Relaxed structures from a DFT study of COOH adsorbed on N-terminated ε-TaN(10-11)

They can include metastable forms and reference structures, such as a clean host or a free molecule. Learned potentials proposed many of the starting structures, and made any amorphous part.

A slab (CHN48O2Ta48), relaxed in rev-vdW-DF2 with the first 56 atoms held:
100
Lattice="10.7408 0 0 0 10.4199 0 0 0 25" pbc="T T F"
N 3.712 1.023 6
N 9.083 3.628 6
N 3.712 6.233 6
N 9.083 8.838 6
Ta 5.541 0 6.553
Ta 0.17 2.605 6.553
Ta 5.541 5.21 6.553
Ta 0.17 7.815 6.553
Ta 2.224 0 6.961
N 7.594 0.559 6.961
Ta 7.594 2.605 6.961
N 2.224 3.164 6.961
Ta 2.224 5.21 6.961
N 7.594 5.769 6.961
Ta 7.594 7.815 6.961
N 2.224 8.374 6.961
Ta 9.648 0 7.369
Ta 4.277 2.605 7.369
Ta 9.648 5.21 7.369
Ta 4.277 7.815 7.369
N 0.735 1.023 7.922
N 6.106 3.628 7.922
N 0.735 6.233 7.922
N 6.106 8.838 7.922
N 5.292 1.023 8.447
N 10.662 3.628 8.447
N 5.292 6.233 8.447
N 10.662 8.838 8.447
Ta 7.12 0 9
Ta 1.75 2.605 9
Ta 7.12 5.21 9
Ta 1.75 7.815 9
Ta 3.803 0 9.408
N 9.174 0.559 9.408
Ta 9.174 2.605 9.408
N 3.803 3.164 9.408
Ta 3.803 5.21 9.408
N 9.174 5.769 9.408
Ta 9.174 7.815 9.408
N 3.803 8.374 9.408
Ta 0.486 0 9.816
Ta 5.857 2.605 9.816
Ta 0.486 5.21 9.816
Ta 5.857 7.815 9.816
N 2.315 1.023 10.369
N 7.685 3.628 10.369
N 2.315 6.233 10.369
N 7.685 8.838 10.369
N 6.872 1.023 10.894
N 1.501 3.628 10.894
N 6.872 6.233 10.894
N 1.501 8.838 10.894
Ta 8.7 0 11.447
Ta 3.33 2.605 11.447
Ta 8.7 5.21 11.447
Ta 3.33 7.815 11.447
Ta 0.016 7.813 11.844
N 0.011 0.561 11.861
Ta 0.022 2.6 11.863
N 5.378 3.155 11.856
Ta 5.385 5.197 11.861
N 0.014 5.771 11.859
N 5.382 8.357 11.858
Ta 5.397 10.398 11.851
Ta 2.066 0.003 12.274
Ta 7.428 2.599 12.272
Ta 2.064 5.221 12.264
Ta 7.437 7.808 12.26
N 3.918 1.009 12.811
N 9.273 3.63 12.8
N 3.885 6.244 12.801
N 9.271 8.841 12.793
N 8.42 1.002 13.336
N 3.049 3.606 13.313
N 8.416 6.214 13.326
N 3.049 8.823 13.327
Ta 10.35 0.044 13.938
Ta 4.938 2.588 13.943
Ta 10.351 5.24 13.947
Ta 4.974 7.803 13.933
N 1.652 0.608 14.349
N 6.985 3.189 14.33
Ta 6.874 5.204 14.26
N 1.6 5.855 14.27
Ta 1.476 7.843 14.26
N 7 8.372 14.316
Ta 6.888 10.383 14.254
Ta 1.525 2.629 14.375
Ta 9.1 2.65 14.603
Ta 3.687 5.187 14.63
Ta 9.092 7.855 14.592
Ta 3.737 10.391 14.601
N 5.411 0.903 15.168
N 10.695 3.619 15.178
N 5.368 6.143 15.152
N 10.726 8.813 15.161
C 3.767 3.008 15.781
O 2.684 3.841 15.908
H 4.882 1.908 16.802
O 4.147 2.545 16.996

A slab (CHN48O2Ta48), relaxed in rev-vdW-DF2 with the first 56 atoms held:
100
Lattice="10.7408 0 0 0 10.4199 0 0 0 25" pbc="T T F"
N 3.712 1.023 6
N 9.083 3.628 6
N 3.712 6.233 6
N 9.083 8.838 6
Ta 5.541 0 6.553
Ta 0.17 2.605 6.553
Ta 5.541 5.21 6.553
Ta 0.17 7.815 6.553
Ta 2.224 0 6.961
N 7.594 0.559 6.961
Ta 7.594 2.605 6.961
N 2.224 3.164 6.961
Ta 2.224 5.21 6.961
N 7.594 5.769 6.961
Ta 7.594 7.815 6.961
N 2.224 8.374 6.961
Ta 9.648 0 7.369
Ta 4.277 2.605 7.369
Ta 9.648 5.21 7.369
Ta 4.277 7.815 7.369
N 0.735 1.023 7.922
N 6.106 3.628 7.922
N 0.735 6.233 7.922
N 6.106 8.838 7.922
N 5.292 1.023 8.447
N 10.662 3.628 8.447
N 5.292 6.233 8.447
N 10.662 8.838 8.447
Ta 7.12 0 9
Ta 1.75 2.605 9
Ta 7.12 5.21 9
Ta 1.75 7.815 9
Ta 3.803 0 9.408
N 9.174 0.559 9.408
Ta 9.174 2.605 9.408
N 3.803 3.164 9.408
Ta 3.803 5.21 9.408
N 9.174 5.769 9.408
Ta 9.174 7.815 9.408
N 3.803 8.374 9.408
Ta 0.486 0 9.816
Ta 5.857 2.605 9.816
Ta 0.486 5.21 9.816
Ta 5.857 7.815 9.816
N 2.315 1.023 10.369
N 7.685 3.628 10.369
N 2.315 6.233 10.369
N 7.685 8.838 10.369
N 6.872 1.023 10.894
N 1.501 3.628 10.894
N 6.872 6.233 10.894
N 1.501 8.838 10.894
Ta 8.7 0 11.447
Ta 3.33 2.605 11.447
Ta 8.7 5.21 11.447
Ta 3.33 7.815 11.447
Ta 5.386 10.418 11.844
N 0.012 0.542 11.858
Ta 0.027 2.583 11.851
N 5.382 3.166 11.861
Ta 5.392 5.205 11.863
N 0.008 5.76 11.856
Ta 0.014 7.802 11.861
N 5.384 8.375 11.858
Ta 7.436 2.608 12.274
Ta 2.057 5.204 12.272
Ta 7.435 7.825 12.264
Ta 2.066 10.413 12.26
N 3.901 1.026 12.793
N 9.289 3.614 12.811
N 3.902 6.234 12.8
N 9.256 8.848 12.801
N 8.419 1.008 13.327
N 3.05 3.607 13.336
N 8.42 6.211 13.313
N 3.045 8.819 13.327
Ta 4.98 2.649 13.938
Ta 10.309 5.193 13.943
Ta 4.981 7.845 13.947
Ta 10.345 10.408 13.933
Ta 6.846 0.028 14.26
N 1.63 0.557 14.316
Ta 1.517 2.568 14.254
N 7.023 3.213 14.349
N 1.615 5.794 14.329
Ta 1.504 7.809 14.26
N 6.97 8.46 14.27
Ta 6.896 5.234 14.375
Ta 3.722 0.04 14.592
Ta 9.107 2.576 14.602
Ta 3.73 5.255 14.603
Ta 9.058 7.792 14.63
N 5.356 0.998 15.161
N 0.041 3.507 15.168
N 5.324 6.224 15.178
N 10.739 8.748 15.152
C 9.137 5.612 15.781
O 8.055 6.445 15.908
H 10.252 4.511 16.8
O 9.518 5.148 16.995

A slab (CHN48O2Ta48), relaxed in rev-vdW-DF2 with the first 56 atoms held:
100
Lattice="10.7408 0 0 0 10.4199 0 0 0 25" pbc="T T F"
N 3.712 1.023 6
N 9.083 3.628 6
N 3.712 6.233 6
N 9.083 8.838 6
Ta 5.541 0 6.553
Ta 0.17 2.605 6.553
Ta 5.541 5.21 6.553
Ta 0.17 7.815 6.553
Ta 2.224 0 6.961
N 7.594 0.559 6.961
Ta 7.594 2.605 6.961
N 2.224 3.164 6.961
Ta 2.224 5.21 6.961
N 7.594 5.769 6.961
Ta 7.594 7.815 6.961
N 2.224 8.374 6.961
Ta 9.648 0 7.369
Ta 4.277 2.605 7.369
Ta 9.648 5.21 7.369
Ta 4.277 7.815 7.369
N 0.735 1.023 7.922
N 6.106 3.628 7.922
N 0.735 6.233 7.922
N 6.106 8.838 7.922
N 5.292 1.023 8.447
N 10.662 3.628 8.447
N 5.292 6.233 8.447
N 10.662 8.838 8.447
Ta 7.12 0 9
Ta 1.75 2.605 9
Ta 7.12 5.21 9
Ta 1.75 7.815 9
Ta 3.803 0 9.408
N 9.174 0.559 9.408
Ta 9.174 2.605 9.408
N 3.803 3.164 9.408
Ta 3.803 5.21 9.408
N 9.174 5.769 9.408
Ta 9.174 7.815 9.408
N 3.803 8.374 9.408
Ta 0.486 0 9.816
Ta 5.857 2.605 9.816
Ta 0.486 5.21 9.816
Ta 5.857 7.815 9.816
N 2.315 1.023 10.369
N 7.685 3.628 10.369
N 2.315 6.233 10.369
N 7.685 8.838 10.369
N 6.872 1.023 10.894
N 1.501 3.628 10.894
N 6.872 6.233 10.894
N 1.501 8.838 10.894
Ta 8.7 0 11.447
Ta 3.33 2.605 11.447
Ta 8.7 5.21 11.447
Ta 3.33 7.815 11.447
Ta 5.386 5.208 11.844
N 0.008 0.55 11.856
Ta 0.014 2.592 11.861
N 5.384 3.165 11.859
N 0.012 5.753 11.859
Ta 0.027 7.793 11.851
N 5.381 8.376 11.861
Ta 5.392 10.415 11.863
Ta 7.434 2.616 12.264
Ta 2.066 5.203 12.26
Ta 7.436 7.818 12.273
Ta 2.057 10.414 12.272
N 3.902 1.024 12.8
N 9.256 3.638 12.801
N 3.901 6.236 12.793
N 9.288 8.824 12.81
N 8.42 1.002 13.313
N 3.045 3.609 13.327
N 8.419 6.218 13.327
N 3.049 8.816 13.336
Ta 4.98 2.635 13.947
Ta 10.345 5.198 13.933
Ta 4.98 7.859 13.938
Ta 10.308 10.403 13.942
N 1.614 0.583 14.33
Ta 1.504 2.599 14.26
N 6.97 3.25 14.27
Ta 6.846 5.238 14.26
N 1.63 5.768 14.316
Ta 1.516 7.778 14.254
N 7.022 8.422 14.349
Ta 6.896 0.024 14.375
Ta 3.73 0.045 14.603
Ta 9.058 2.582 14.63
Ta 3.722 5.25 14.592
Ta 9.106 7.786 14.601
N 5.325 1.013 15.178
N 10.739 3.538 15.153
N 5.356 6.208 15.161
N 0.039 8.718 15.169
C 9.132 0.399 15.78
O 8.052 1.235 15.907
H 10.242 9.712 16.798
O 9.507 10.348 16.993

A slab (CHN48O2Ta48), relaxed in rev-vdW-DF2 with the first 56 atoms held:
100
Lattice="10.7408 0 0 0 10.4199 0 0 0 25" pbc="T T F"
N 3.712 1.023 6
N 9.083 3.628 6
N 3.712 6.233 6
N 9.083 8.838 6
Ta 5.541 0 6.553
Ta 0.17 2.605 6.553
Ta 5.541 5.21 6.553
Ta 0.17 7.815 6.553
Ta 2.224 0 6.961
N 7.594 0.559 6.961
Ta 7.594 2.605 6.961
N 2.224 3.164 6.961
Ta 2.224 5.21 6.961
N 7.594 5.769 6.961
Ta 7.594 7.815 6.961
N 2.224 8.374 6.961
Ta 9.648 0 7.369
Ta 4.277 2.605 7.369
Ta 9.648 5.21 7.369
Ta 4.277 7.815 7.369
N 0.735 1.023 7.922
N 6.106 3.628 7.922
N 0.735 6.233 7.922
N 6.106 8.838 7.922
N 5.292 1.023 8.447
N 10.662 3.628 8.447
N 5.292 6.233 8.447
N 10.662 8.838 8.447
Ta 7.12 0 9
Ta 1.75 2.605 9
Ta 7.12 5.21 9
Ta 1.75 7.815 9
Ta 3.803 0 9.408
N 9.174 0.559 9.408
Ta 9.174 2.605 9.408
N 3.803 3.164 9.408
Ta 3.803 5.21 9.408
N 9.174 5.769 9.408
Ta 9.174 7.815 9.408
N 3.803 8.374 9.408
Ta 0.486 0 9.816
Ta 5.857 2.605 9.816
Ta 0.486 5.21 9.816
Ta 5.857 7.815 9.816
N 2.315 1.023 10.369
N 7.685 3.628 10.369
N 2.315 6.233 10.369
N 7.685 8.838 10.369
N 6.872 1.023 10.894
N 1.501 3.628 10.894
N 6.872 6.233 10.894
N 1.501 8.838 10.894
Ta 8.7 0 11.447
Ta 3.33 2.605 11.447
Ta 8.7 5.21 11.447
Ta 3.33 7.815 11.447
Ta 10.739 2.597 11.822
Ta 5.398 10.394 11.84
N 0.009 0.554 11.853
N 5.375 3.157 11.861
Ta 5.39 5.2 11.861
N 0.013 5.764 11.859
Ta 0.023 7.805 11.852
N 5.379 8.356 11.86
Ta 7.433 2.605 12.27
Ta 2.062 5.216 12.266
Ta 7.437 7.808 12.259
Ta 2.07 10.414 12.27
N 3.933 1.01 12.811
N 9.276 3.627 12.79
N 3.894 6.234 12.808
N 9.273 8.834 12.792
N 8.418 1.005 13.331
N 3.038 3.626 13.347
N 8.425 6.219 13.317
N 3.065 8.844 13.367
Ta 10.332 0.026 13.928
Ta 4.988 2.588 13.926
Ta 10.35 5.225 13.938
Ta 4.964 7.803 13.946
Ta 6.898 10.366 14.237
N 1.605 0.568 14.313
Ta 1.49 2.578 14.31
N 7.006 3.216 14.321
Ta 6.89 5.226 14.255
N 1.628 5.813 14.321
Ta 1.498 7.834 14.272
N 6.998 8.35 14.322
Ta 9.107 2.65 14.602
Ta 3.659 5.229 14.627
Ta 9.095 7.844 14.595
Ta 3.694 0.073 14.65
N 5.482 0.94 15.117
N 10.726 3.595 15.177
N 5.374 6.141 15.15
N 10.738 8.796 15.157
C 3.226 2.472 15.639
O 4.204 3.452 15.785
O 3.362 1.416 16.594
H 4.294 1.448 16.926

A slab (CHN48O2Ta48), relaxed in rev-vdW-DF2 with the first 56 atoms held:
100
Lattice="10.7408 0 0 0 10.4199 0 0 0 25" pbc="T T F"
N 3.712 1.023 6
N 9.083 3.628 6
N 3.712 6.233 6
N 9.083 8.838 6
Ta 5.541 0 6.553
Ta 0.17 2.605 6.553
Ta 5.541 5.21 6.553
Ta 0.17 7.815 6.553
Ta 2.224 0 6.961
N 7.594 0.559 6.961
Ta 7.594 2.605 6.961
N 2.224 3.164 6.961
Ta 2.224 5.21 6.961
N 7.594 5.769 6.961
Ta 7.594 7.815 6.961
N 2.224 8.374 6.961
Ta 9.648 0 7.369
Ta 4.277 2.605 7.369
Ta 9.648 5.21 7.369
Ta 4.277 7.815 7.369
N 0.735 1.023 7.922
N 6.106 3.628 7.922
N 0.735 6.233 7.922
N 6.106 8.838 7.922
N 5.292 1.023 8.447
N 10.662 3.628 8.447
N 5.292 6.233 8.447
N 10.662 8.838 8.447
Ta 7.12 0 9
Ta 1.75 2.605 9
Ta 7.12 5.21 9
Ta 1.75 7.815 9
Ta 3.803 0 9.408
N 9.174 0.559 9.408
Ta 9.174 2.605 9.408
N 3.803 3.164 9.408
Ta 3.803 5.21 9.408
N 9.174 5.769 9.408
Ta 9.174 7.815 9.408
N 3.803 8.374 9.408
Ta 0.486 0 9.816
Ta 5.857 2.605 9.816
Ta 0.486 5.21 9.816
Ta 5.857 7.815 9.816
N 2.315 1.023 10.369
N 7.685 3.628 10.369
N 2.315 6.233 10.369
N 7.685 8.838 10.369
N 6.872 1.023 10.894
N 1.501 3.628 10.894
N 6.872 6.233 10.894
N 1.501 8.838 10.894
Ta 8.7 0 11.447
Ta 3.33 2.605 11.447
Ta 8.7 5.21 11.447
Ta 3.33 7.815 11.447
Ta 0.015 7.814 11.844
Ta 5.396 10.397 11.847
N 0.012 0.56 11.861
Ta 0.021 2.6 11.863
N 5.378 3.154 11.861
Ta 5.385 5.196 11.861
N 0.014 5.771 11.859
N 5.382 8.357 11.857
Ta 2.067 0.003 12.274
Ta 7.426 2.6 12.271
Ta 2.063 5.219 12.263
Ta 7.436 7.807 12.259
N 3.918 1.01 12.812
N 9.271 3.63 12.8
N 3.885 6.244 12.798
N 9.271 8.841 12.794
N 8.422 1.004 13.333
N 3.05 3.604 13.317
N 8.415 6.214 13.324
N 3.049 8.823 13.326
Ta 10.351 0.044 13.939
Ta 10.348 5.242 13.945
Ta 4.973 7.804 13.932
Ta 4.94 2.582 13.963
Ta 6.891 10.378 14.244
N 1.651 0.611 14.347
N 6.986 3.193 14.326
Ta 6.874 5.207 14.261
N 1.597 5.858 14.266
Ta 1.477 7.844 14.259
N 6.999 8.365 14.316
Ta 1.516 2.629 14.367
Ta 9.096 2.65 14.602
Ta 3.686 5.195 14.624
Ta 9.092 7.852 14.592
Ta 3.745 10.388 14.608
N 5.417 0.893 15.13
N 10.691 3.618 15.179
N 5.366 6.144 15.155
N 10.725 8.812 15.163
C 3.767 3.022 15.796
O 2.667 3.856 15.898
O 4.164 2.595 17.03
H 3.543 2.977 17.685
